Relaxed structures from a DFT study of interstitial Li at the intrinsic stacking fault on (111) in GaP (F-43m)

They can include metastable forms, forms that only their symmetry keeps from distorting, and reference structures, such as a clean host or a free molecule. Many lattices were held, and may come from another functional. Learned potentials proposed many of the starting structures, and made any amorphous part.

A periodic cell with the fault and a point defect at one site (96 Ga, 1 Li and 96 P atoms, charge +1), relaxed in r2SCAN:
193
Lattice="11.5961 -6.695 0 0 13.3901 0 0 0 25.2799" pbc="T T T"
P 9.657 -3.344 2.341
P 3.861 -0.005 2.341
P 7.729 0.001 2.341
P 11.591 0.004 2.341
P 1.922 3.354 2.341
P 5.8 3.354 2.341
P 9.661 3.351 2.34
P 3.861 6.701 2.341
P 7.728 6.699 2.341
P 11.59 6.697 2.342
P 1.927 10.043 2.341
P 5.794 10.043 2.341
Ga 7.727 -4.461 3.128
Ga 11.586 -4.463 3.121
Ga 5.799 -1.116 3.12
Ga 9.661 -1.114 3.128
Ga 3.861 2.234 3.076
Ga 7.732 2.232 3.12
Ga 11.591 2.234 3.128
Ga 1.928 5.588 3.121
Ga 5.794 5.588 3.12
Ga 9.657 5.581 3.127
Ga 3.861 8.932 3.128
Ga 1.924 12.273 3.12
P 7.725 -4.46 5.5
P 11.575 -4.455 5.494
P 5.796 -1.129 5.493
P 9.66 -1.113 5.499
P 3.86 2.234 5.473
P 7.741 2.241 5.493
P 11.591 2.235 5.499
P 1.916 5.592 5.494
P 5.805 5.593 5.494
P 9.657 5.582 5.498
P 3.86 8.931 5.499
P 1.924 12.261 5.493
Ga 7.734 -2.233 6.29
Ga 11.588 -2.227 6.29
Ga 1.883 1.093 6.255
Ga 5.838 1.093 6.255
Ga 9.666 1.115 6.29
Ga 3.861 4.517 6.257
Ga 7.728 4.469 6.289
Ga 11.582 4.462 6.289
Ga 1.927 7.823 6.289
Ga 5.792 7.823 6.289
Ga 9.65 7.81 6.289
Ga 3.86 11.159 6.29
Li 3.859 2.23 7.876
P 9.654 -5.572 8.656
P 7.724 -2.235 8.657
P 11.576 -2.22 8.657
P 1.901 1.104 8.671
P 5.819 1.104 8.67
P 9.662 1.123 8.657
P 3.86 4.494 8.67
P 7.741 4.475 8.655
P 11.593 4.46 8.656
P 1.921 7.815 8.656
P 5.798 7.815 8.656
P 3.86 11.145 8.656
Ga 9.654 -3.346 9.466
Ga 3.86 -0.047 9.496
Ga 7.769 -0.023 9.479
Ga 11.589 0.008 9.466
Ga 9.663 3.35 9.466
Ga 1.883 3.376 9.497
Ga 5.837 3.376 9.494
Ga 3.86 6.748 9.478
Ga 7.727 6.702 9.465
Ga 11.547 6.673 9.479
Ga 1.925 10.042 9.466
Ga 5.796 10.042 9.466
P 5.792 -3.345 11.837
P 9.656 -3.345 11.837
P 7.727 0.001 11.843
P 11.588 0.004 11.837
P 9.658 3.351 11.836
P 3.858 6.703 11.842
P 7.725 6.699 11.836
P 11.588 6.697 11.842
P 1.926 10.045 11.836
P 3.859 0 11.852
P 1.922 3.354 11.852
P 5.795 3.353 11.851
Ga 9.654 -5.574 12.64
Ga 7.724 -2.233 12.64
Ga 11.58 -2.223 12.644
Ga 1.922 1.118 12.641
Ga 5.795 1.117 12.641
Ga 9.659 1.122 12.64
Ga 3.859 4.472 12.64
Ga 7.733 4.472 12.642
Ga 11.59 4.463 12.64
Ga 1.921 7.816 12.64
Ga 5.796 7.815 12.639
Ga 3.858 11.152 12.643
P 9.657 -5.576 15.01
P 7.724 -2.229 15.01
P 11.587 -2.227 15.013
P 1.925 1.119 15.01
P 5.792 1.119 15.01
P 9.657 1.12 15.01
P 3.859 4.468 15.009
P 7.725 4.467 15.011
P 11.59 4.467 15.01
P 1.925 7.815 15.01
P 5.792 7.814 15.01
P 3.859 11.159 15.012
Ga 5.792 -3.345 15.803
Ga 9.656 -3.344 15.803
Ga 3.858 0.002 15.8
Ga 7.725 0.003 15.801
Ga 11.589 0.005 15.803
Ga 1.925 3.353 15.8
Ga 5.793 3.351 15.801
Ga 9.658 3.352 15.803
Ga 3.859 6.7 15.801
Ga 7.724 6.699 15.803
Ga 11.588 6.698 15.803
Ga 1.925 10.045 15.803
P 11.59 -6.692 18.164
P 5.792 -3.345 18.165
P 9.657 -3.344 18.164
P 3.859 0.003 18.162
P 7.724 0.003 18.163
P 11.59 0.004 18.164
P 1.926 3.351 18.162
P 5.791 3.35 18.163
P 9.657 3.351 18.164
P 3.859 6.698 18.163
P 7.724 6.698 18.164
P 1.926 10.045 18.164
Ga 11.59 -4.46 18.95
Ga 5.792 -1.113 18.95
Ga 3.859 2.234 18.949
Ga 7.725 2.235 18.95
Ga 1.926 5.582 18.949
Ga 5.791 5.582 18.95
Ga 7.725 -4.46 18.951
Ga 1.927 -1.113 18.95
Ga 9.657 -1.113 18.951
Ga 11.59 2.235 18.951
Ga 9.657 5.582 18.951
Ga 3.859 8.93 18.951
P 7.725 -4.461 21.317
P 11.591 -4.461 21.316
P 1.927 -1.113 21.316
P 5.793 -1.114 21.315
P 9.658 -1.113 21.316
P 3.86 2.234 21.315
P 7.725 2.234 21.316
P 11.591 2.234 21.316
P 1.927 5.582 21.315
P 5.792 5.581 21.315
P 9.658 5.582 21.316
P 3.86 8.929 21.316
Ga 9.658 -5.576 22.101
Ga 3.86 -2.229 22.1
Ga 7.726 -2.229 22.1
Ga 11.591 -2.229 22.1
Ga 1.928 1.119 22.1
Ga 5.793 1.118 22.099
Ga 9.658 1.119 22.1
Ga 3.86 4.466 22.1
Ga 7.725 4.466 22.1
Ga 11.591 4.466 22.1
Ga 1.928 7.813 22.1
Ga 5.793 7.812 22.1
P 9.659 -5.577 24.469
P 3.862 -2.231 24.468
P 7.727 -2.23 24.468
P 11.591 -2.229 24.468
P 1.929 1.117 24.469
P 5.795 1.117 24.468
P 9.66 1.118 24.468
P 3.862 4.466 24.469
P 7.728 4.465 24.468
P 11.593 4.466 24.468
P 1.929 7.813 24.468
P 5.795 7.812 24.468
Ga 3.863 0.001 25.247
Ga 7.729 0.001 25.25
Ga 1.928 3.35 25.247
Ga 5.796 3.35 25.246
Ga 11.592 -6.693 25.25
Ga 5.795 -3.347 25.25
Ga 9.659 -3.346 25.251
Ga 11.593 0.003 25.25
Ga 9.661 3.349 25.25
Ga 3.862 6.698 25.25
Ga 7.727 6.697 25.251
Ga 1.929 10.044 25.25

A periodic cell with the fault and a point defect at one site (96 Ga, 1 Li and 96 P atoms, charge +1), relaxed in r2SCAN:
193
Lattice="11.5961 -6.695 0 0 13.3901 0 0 0 25.2799" pbc="T T T"
P 5.797 -3.346 2.345
P 9.662 -3.347 2.344
P 3.863 0 2.347
P 7.731 -0.001 2.348
P 11.595 0.001 2.345
P 1.931 3.348 2.347
P 5.797 3.348 2.347
P 9.662 3.347 2.344
P 3.864 6.697 2.349
P 7.729 6.695 2.344
P 11.593 6.694 2.349
P 1.931 10.043 2.344
Ga 7.73 -4.463 3.133
Ga 11.594 -4.463 3.133
Ga 1.931 -1.116 3.133
Ga 5.797 -1.115 3.133
Ga 9.663 -1.116 3.133
Ga 3.864 2.232 3.133
Ga 7.73 2.232 3.133
Ga 11.595 2.233 3.132
Ga 1.931 5.58 3.133
Ga 5.797 5.58 3.133
Ga 9.66 5.579 3.133
Ga 3.864 8.93 3.133
P 7.728 -4.463 5.499
P 11.594 -4.463 5.499
P 1.93 -1.115 5.499
P 5.795 -1.115 5.499
P 9.663 -1.116 5.499
P 3.863 2.232 5.5
P 7.728 2.232 5.499
P 11.594 2.232 5.499
P 1.93 5.579 5.499
P 5.795 5.579 5.499
P 9.66 5.579 5.499
P 3.863 8.929 5.499
Ga 3.862 -2.23 6.284
Ga 7.729 -2.23 6.282
Ga 11.594 -2.232 6.284
Ga 1.931 1.117 6.284
Ga 5.796 1.116 6.284
Ga 9.66 1.116 6.282
Ga 3.863 4.464 6.284
Ga 7.728 4.464 6.284
Ga 11.593 4.464 6.282
Ga 1.932 7.811 6.281
Ga 5.795 7.811 6.281
Ga 9.661 7.811 6.282
P 9.664 -5.58 8.65
P 7.728 -2.23 8.649
P 9.66 1.115 8.65
P 1.933 7.809 8.649
P 5.795 7.809 8.649
P -0.001 11.16 8.65
P 11.594 -2.232 8.652
P 1.931 1.116 8.653
P 5.796 1.116 8.653
P 3.864 4.463 8.654
P 7.73 4.464 8.653
P 3.863 11.158 8.653
Ga 9.659 -3.348 9.434
Ga 0 0.001 9.443
Ga 3.864 0 9.439
Ga 7.728 0.001 9.442
Ga 11.594 0.002 9.434
Ga 1.931 3.348 9.439
Ga 5.797 3.347 9.439
Ga 9.665 3.347 9.435
Ga 3.864 6.694 9.443
Ga 7.73 6.698 9.435
Ga 1.929 10.04 9.435
Ga 5.798 10.041 9.434
P 9.656 -3.349 11.815
P 0.001 0.001 11.828
P 3.864 -0.002 11.825
P 7.728 0.001 11.827
P 11.594 0.006 11.815
P 1.93 3.347 11.825
P 5.797 3.347 11.826
P 9.669 3.346 11.816
P 3.865 6.692 11.827
P 7.732 6.7 11.816
P 1.927 10.037 11.816
P 5.802 10.037 11.815
Ga 9.664 -5.578 12.614
Ga 7.727 -2.232 12.613
Ga 11.586 -2.227 12.584
Ga 1.934 1.116 12.613
Ga 5.795 1.116 12.612
Ga 9.662 1.117 12.613
Ga 3.864 4.46 12.613
Ga 7.738 4.467 12.586
Ga 1.931 7.808 12.614
Ga 5.799 7.808 12.613
Ga 3.865 11.147 12.584
Ga 0.002 11.158 12.614
P 9.673 -5.573 14.995
P 7.719 -2.229 14.994
P 11.529 -2.193 14.969
P 1.943 1.12 15.007
P 5.79 1.12 15.006
P 9.654 1.123 14.994
P 3.865 4.452 15.006
P 7.796 4.5 14.97
P 1.931 7.798 14.995
P 5.801 7.799 14.994
P 3.866 11.08 14.969
P 0.011 11.163 14.995
Ga 3.867 -0.134 15.746
Ga 1.818 3.414 15.745
Ga 5.911 3.412 15.747
Ga 9.637 -3.351 15.799
Ga -0.001 -0.001 15.802
Ga 7.733 -0.002 15.8
Ga 11.586 0.025 15.8
Ga 9.69 3.344 15.799
Ga 3.866 6.697 15.8
Ga 7.741 6.719 15.799
Ga 1.917 10.021 15.799
Ga 5.815 10.021 15.801
Li 3.858 2.228 16.577
P 5.799 -3.347 18.161
P 9.665 -3.348 18.16
P 3.866 0.008 18.15
P 7.736 -0.003 18.159
P 1.94 3.344 18.15
P 5.79 3.343 18.151
P 9.662 3.347 18.16
P 0.001 6.694 18.161
P 3.866 6.701 18.159
P 7.73 6.693 18.16
P 11.592 6.692 18.161
P 1.933 10.043 18.16
Ga 7.732 -4.464 18.958
Ga 11.592 -4.471 18.952
Ga 5.809 -1.116 18.951
Ga 9.668 -1.118 18.956
Ga 7.735 2.223 18.952
Ga 1.939 5.588 18.952
Ga 5.793 5.587 18.952
Ga 9.659 5.576 18.957
Ga 0 8.927 18.958
Ga 3.866 8.932 18.957
Ga 1.924 12.274 18.952
Ga 3.865 2.231 19.087
P 7.73 -4.463 21.318
P 11.595 -4.461 21.314
P 1.934 -1.118 21.314
P 5.796 -1.118 21.314
P 9.663 -1.116 21.317
P 7.731 2.234 21.314
P 1.93 5.579 21.314
P 5.8 5.579 21.314
P 9.663 5.579 21.317
P -0.001 8.927 21.318
P 3.865 8.927 21.317
P 3.864 2.232 21.396
Ga 7.732 -2.232 22.108
Ga 11.594 -2.23 22.111
Ga 1.909 1.103 22.126
Ga 5.82 1.103 22.126
Ga 9.664 1.115 22.108
Ga 3.865 4.49 22.126
Ga 7.733 4.465 22.111
Ga 11.595 4.462 22.108
Ga 1.932 7.813 22.108
Ga 5.798 7.812 22.109
Ga 9.661 7.811 22.108
Ga 3.865 11.157 22.111
P 9.663 -5.578 24.47
P 3.865 -2.231 24.472
P 7.73 -2.231 24.471
P 1.928 1.114 24.483
P 5.801 1.114 24.482
P 9.662 1.116 24.47
P -0.001 4.464 24.472
P 3.865 4.468 24.483
P 7.731 4.464 24.472
P 1.932 7.81 24.471
P 5.797 7.811 24.471
P 0 11.159 24.47
Ga 5.798 -3.348 25.261
Ga 9.662 -3.347 25.26
Ga 3.865 -0.002 25.264
Ga 7.734 -0.002 25.266
Ga 1.93 3.349 25.264
Ga 5.8 3.35 25.263
Ga 9.664 3.347 25.26
Ga -0.001 6.696 25.261
Ga 3.865 6.7 25.266
Ga 7.73 6.696 25.26
Ga 11.59 6.692 25.266
Ga 1.932 10.042 25.26

A periodic cell with the fault and a point defect at one site (96 Ga, 1 Li and 96 P atoms, charge +1), relaxed in r2SCAN:
193
Lattice="11.5961 -6.695 0 0 13.3901 0 0 0 25.2799" pbc="T T T"
P 1.937 3.35 2.35
P 5.802 -3.346 2.352
P 9.668 -3.346 2.351
P 0.004 0.002 2.351
P 3.87 0.002 2.35
P 7.735 0.002 2.35
P 5.802 3.35 2.352
P 9.667 3.349 2.351
P 0.004 6.697 2.352
P 3.869 6.697 2.351
P 7.734 6.697 2.35
P 1.936 10.045 2.351
Ga 7.735 -4.461 3.138
Ga 1.937 -1.113 3.138
Ga 5.803 -1.113 3.138
Ga 9.667 -1.114 3.139
Ga 0.005 2.234 3.138
Ga 3.869 2.234 3.138
Ga 7.735 2.234 3.138
Ga 1.937 5.582 3.138
Ga 5.802 5.582 3.138
Ga 9.667 5.581 3.138
Ga 0.004 8.929 3.138
Ga 3.869 8.929 3.138
P 7.735 -4.462 5.504
P 1.937 -1.114 5.504
P 5.802 -1.114 5.504
P 9.668 -1.114 5.504
P 0.004 2.233 5.504
P 3.87 2.233 5.504
P 7.735 2.233 5.504
P 1.936 5.581 5.504
P 5.802 5.581 5.504
P 9.668 5.581 5.503
P 0.004 8.928 5.504
P 3.869 8.929 5.504
Ga 9.667 -5.577 6.288
Ga 3.87 -2.23 6.288
Ga 7.735 -2.23 6.288
Ga 1.937 1.118 6.288
Ga 5.803 1.117 6.288
Ga 9.668 1.118 6.288
Ga 0.004 4.464 6.288
Ga 3.869 4.466 6.288
Ga 7.735 4.465 6.288
Ga 1.937 7.813 6.288
Ga 5.802 7.812 6.288
Ga 0.004 11.16 6.288
P 9.666 -5.578 8.656
P 3.869 -2.231 8.656
P 7.734 -2.231 8.655
P 1.937 1.117 8.657
P 5.803 1.117 8.656
P 9.668 1.116 8.655
P 0.003 4.464 8.655
P 3.87 4.465 8.656
P 7.735 4.464 8.655
P 1.936 7.812 8.655
P 5.801 7.812 8.655
P 0.003 11.158 8.656
Ga 5.802 -3.347 9.444
Ga 9.666 -3.347 9.442
Ga 0.002 0 9.439
Ga 3.872 0 9.44
Ga 7.736 0 9.444
Ga 5.803 3.349 9.443
Ga 9.666 3.347 9.443
Ga 1.937 3.35 9.44
Ga 0.004 6.696 9.443
Ga 3.869 6.697 9.444
Ga 7.733 6.696 9.443
Ga 1.936 10.043 9.442
P 5.803 -3.347 11.825
P 9.664 -3.345 11.823
P 3.877 -0.002 11.825
P 7.737 0.001 11.825
P 9.666 3.349 11.824
P 1.936 3.358 11.825
P 5.804 3.35 11.825
P 0.004 6.698 11.825
P 3.869 6.699 11.825
P 7.733 6.696 11.824
P 11.594 6.694 11.824
P 1.936 10.042 11.823
Ga 9.662 -5.575 12.611
Ga 7.733 -2.229 12.617
Ga 11.593 -2.227 12.612
Ga 1.937 1.118 12.563
Ga 5.808 1.12 12.612
Ga 9.668 1.118 12.617
Ga 3.874 4.47 12.612
Ga 7.735 4.466 12.617
Ga 1.936 7.811 12.617
Ga 5.802 7.813 12.617
Ga 0.004 11.154 12.611
Ga 3.868 11.153 12.612
P 9.653 -5.571 14.993
P 7.736 -2.23 14.999
P 11.588 -2.219 14.994
P 1.939 1.12 14.97
P 5.819 1.125 14.995
P 9.668 1.118 14.998
P 3.883 4.477 14.995
P 7.734 4.466 14.999
P 1.937 7.815 14.998
P 5.802 7.814 14.999
P 0.002 11.146 14.993
P 3.873 11.145 14.995
Ga 5.811 -3.349 15.792
Ga 9.665 -3.343 15.792
Ga 3.916 -0.023 15.757
Ga 7.744 -0.002 15.791
Ga 9.66 3.346 15.79
Ga 1.938 3.403 15.758
Ga 5.806 3.352 15.794
Ga 0.005 6.707 15.791
Ga 3.87 6.708 15.791
Ga 7.728 6.694 15.789
Ga 11.558 6.673 15.756
Ga 1.937 10.042 15.792
Li 1.945 1.122 17.365
P 5.802 -3.349 18.159
P 9.654 -3.336 18.158
P 3.897 -0.011 18.172
P 7.742 0.008 18.158
P 9.671 3.345 18.157
P 1.938 3.382 18.172
P 5.818 3.359 18.16
P 0 6.7 18.159
P 3.877 6.701 18.158
P 7.732 6.703 18.157
P 11.577 6.684 18.17
P 1.937 10.029 18.158
Ga 7.732 -4.461 18.962
Ga 11.559 -4.435 18.99
Ga 5.848 -1.136 18.975
Ga 9.668 -1.108 18.962
Ga 7.741 2.234 18.962
Ga 3.913 2.261 18.992
Ga 1.939 5.634 18.976
Ga 5.805 5.588 18.962
Ga 9.626 5.558 18.973
Ga 0.001 8.927 18.962
Ga 3.874 8.928 18.962
Ga 1.939 12.228 18.99
P 7.733 -4.46 21.322
P 1.938 -1.117 21.338
P 5.803 -1.113 21.329
P 9.667 -1.112 21.323
P 0.002 2.237 21.338
P 3.873 2.236 21.339
P 7.738 2.236 21.322
P 1.938 5.582 21.33
P 5.805 5.584 21.323
P 9.669 5.582 21.328
P 0.004 8.927 21.322
P 3.87 8.928 21.323
Ga 9.66 -5.576 22.12
Ga 3.874 -2.236 22.122
Ga 7.739 -2.23 22.119
Ga 1.937 1.118 22.119
Ga 5.812 1.12 22.121
Ga 9.668 1.119 22.118
Ga 0.001 4.474 22.122
Ga 3.875 4.473 22.121
Ga 7.733 4.465 22.118
Ga 1.937 7.817 22.119
Ga 5.803 7.814 22.118
Ga 0.001 11.154 22.121
P 9.666 -5.577 24.479
P 3.87 -2.23 24.481
P 7.734 -2.23 24.478
P 1.936 1.118 24.479
P 5.802 1.118 24.48
P 9.667 1.118 24.478
P 0.004 4.467 24.481
P 3.87 4.466 24.48
P 7.734 4.466 24.478
P 1.936 7.813 24.478
P 5.801 7.814 24.478
P 0.002 11.16 24.48
Ga 5.803 -3.346 25.27
Ga 9.666 -3.345 25.268
Ga 0.002 0.002 25.268
Ga 3.869 0.002 25.267
Ga 7.735 0.002 25.268
Ga 9.665 3.349 25.268
Ga 1.936 3.35 25.267
Ga 5.803 3.35 25.269
Ga 0.003 6.699 25.27
Ga 3.869 6.698 25.268
Ga 7.733 6.698 25.267
Ga 1.936 10.044 25.268
